Relaxed surfaces of ZrO2 (I41/amd)

Miller indices refer to the conventional cell with roughly a = 4.0 Å, c = 10.7 Å. A slab's termination, or an adsorbate's site, needn't be the most stable one. Unless it was free, the lattice is the bulk crystal's, which may come from another functional.

A (101) slab (16 O and 8 Zr atoms), relaxed in PBEsol:
24
Lattice="3.9987 0 0 -1.9993 5.6877 0 0 0 28.6741" pbc="T T F"
O 1.999 2.616 7.578
O 0 4.983 8.247
Zr 1.999 4.384 8.421
O 0 0.798 9.019
Zr 1.999 1.313 9.084
O 1.999 3.32 10.052
O 1.999 1.006 11.214
Zr 1.999 2.927 12.102
O 0 3.404 12.272
O 1.999 4.987 12.696
Zr 0 5.46 12.869
O 1.999 1.711 13.739
O 0 5.129 14.935
Zr 1.999 1.38 15.806
O 0 1.853 15.978
O 1.999 3.436 16.402
Zr 0 3.913 16.572
O 1.999 0.147 17.461
O 0 3.52 18.622
Zr 0 5.527 19.591
O 0 0.354 19.655
Zr 0 2.456 20.253
O 1.999 1.857 20.427
O 0 4.223 21.097

A (100) slab (24 O and 12 Zr atoms), relaxed in PBEsol:
36
Lattice="3.9987 0 0 0 10.6495 0 0 0 24.9967" pbc="T T F"
O 1.999 0.469 7.306
O 0 2.193 7.306
O 1.999 4.637 7.505
O 0 8.675 7.505
Zr 1.999 2.696 7.631
Zr 0 10.616 7.631
Zr 1.999 5.316 9.38
O 0 5.853 9.426
O 1.999 7.459 9.426
Zr 0 7.996 9.38
O 1.999 3.038 9.544
O 0 10.274 9.544
O 1.999 4.77 11.437
O 0 8.542 11.437
Zr 0 0.01 11.596
O 1.999 0.513 11.591
O 0 2.149 11.591
Zr 1.999 2.652 11.596
Zr 1.999 5.335 13.4
O 0 5.838 13.406
O 1.999 7.474 13.406
Zr 0 7.977 13.4
O 1.999 3.217 13.56
O 0 10.095 13.56
O 1.999 4.949 15.453
O 0 8.363 15.453
O 1.999 0.528 15.571
O 0 2.134 15.571
Zr 1.999 2.671 15.617
Zr 0 10.641 15.617
Zr 1.999 5.291 17.366
Zr 0 8.02 17.366
O 1.999 3.35 17.492
O 0 9.961 17.492
O 0 5.794 17.691
O 1.999 7.518 17.691

A (213) slab (28 O and 14 Zr atoms), relaxed in PBEsol:
42
Lattice="6.0289 0 0 1.3261 8.8424 0 0 0 26.9114" pbc="T T F"
O 3.034 7.818 7.606
O 4.69 0.051 7.966
Zr 4.714 7.514 8.589
Zr 1.701 8.562 8.886
O 1.691 4.152 9.216
O 4.661 5.492 9.278
O 6.749 7.033 9.567
O 3.712 8.344 10.034
Zr 3.396 4.115 10.184
Zr 6.521 5.202 10.408
O 0.286 0.943 10.607
O 3.265 2.206 10.993
O 5.329 3.719 11.104
O 2.407 5.149 11.5
Zr 2.106 0.641 11.704
Zr 5.14 1.911 12.02
O 6.231 6.221 12.283
O 4.012 0.28 12.585
O 3.153 7.727 12.773
O 0.97 1.727 13.03
Zr 2.03 6.094 13.34
Zr 5.085 7.305 13.571
O 4.819 2.83 13.881
O 3.963 5.672 14.138
O 1.778 4.277 14.326
O 6.914 7.178 14.628
Zr 0.65 2.645 14.891
Zr 3.684 3.915 15.207
O 4.709 8.25 15.411
O 0.46 0.837 15.807
O 2.524 2.35 15.918
O 5.504 3.613 16.305
Zr 6.624 8.197 16.504
Zr 2.394 0.442 16.728
O 3.404 5.055 16.877
O 6.396 6.366 17.344
O 2.455 7.907 17.633
O 4.099 0.404 17.696
Zr 5.415 4.837 18.025
Zr 2.402 5.885 18.322
O 1.1 4.506 18.946
O 4.082 5.581 19.305

A (102) slab (28 O and 14 Zr atoms), relaxed in PBEsol:
42
Lattice="3.9987 0 0 0 13.318 0 0 0 27.1681" pbc="T T F"
O 0 7.066 7.613
O 1.999 4.96 8.501
Zr 0 5.431 8.765
Zr 0 8.52 8.89
O 1.999 9.146 8.898
O 1.999 12.458 9.198
O 0 10.328 10.121
O 0 7.027 10.172
Zr 1.999 10.804 10.301
Zr 1.999 0.603 10.497
O 0 1.229 10.487
O 0 4.497 10.71
O 1.999 2.405 11.718
O 1.999 12.465 11.785
Zr 0 2.867 11.935
Zr 0 6.097 12.069
O 1.999 6.532 12.318
O 1.999 9.923 12.263
O 0 7.886 13.246
O 0 4.504 13.321
Zr 1.999 8.307 13.509
Zr 1.999 11.509 13.659
O 0 1.994 13.847
O 0 11.931 13.922
O 1.999 13.284 14.85
O 1.999 9.893 14.905
Zr 0 0.401 15.1
Zr 0 3.631 15.233
O 1.999 7.351 15.383
O 1.999 4.094 15.451
O 0 2.002 16.458
O 0 5.27 16.681
Zr 1.999 5.895 16.671
Zr 1.999 9.012 16.867
O 0 9.489 17.047
O 0 12.789 16.996
O 1.999 7.358 17.97
O 1.999 10.67 18.27
Zr 0 11.296 18.278
Zr 0 1.067 18.403
O 1.999 1.538 18.667
O 0 12.75 19.555
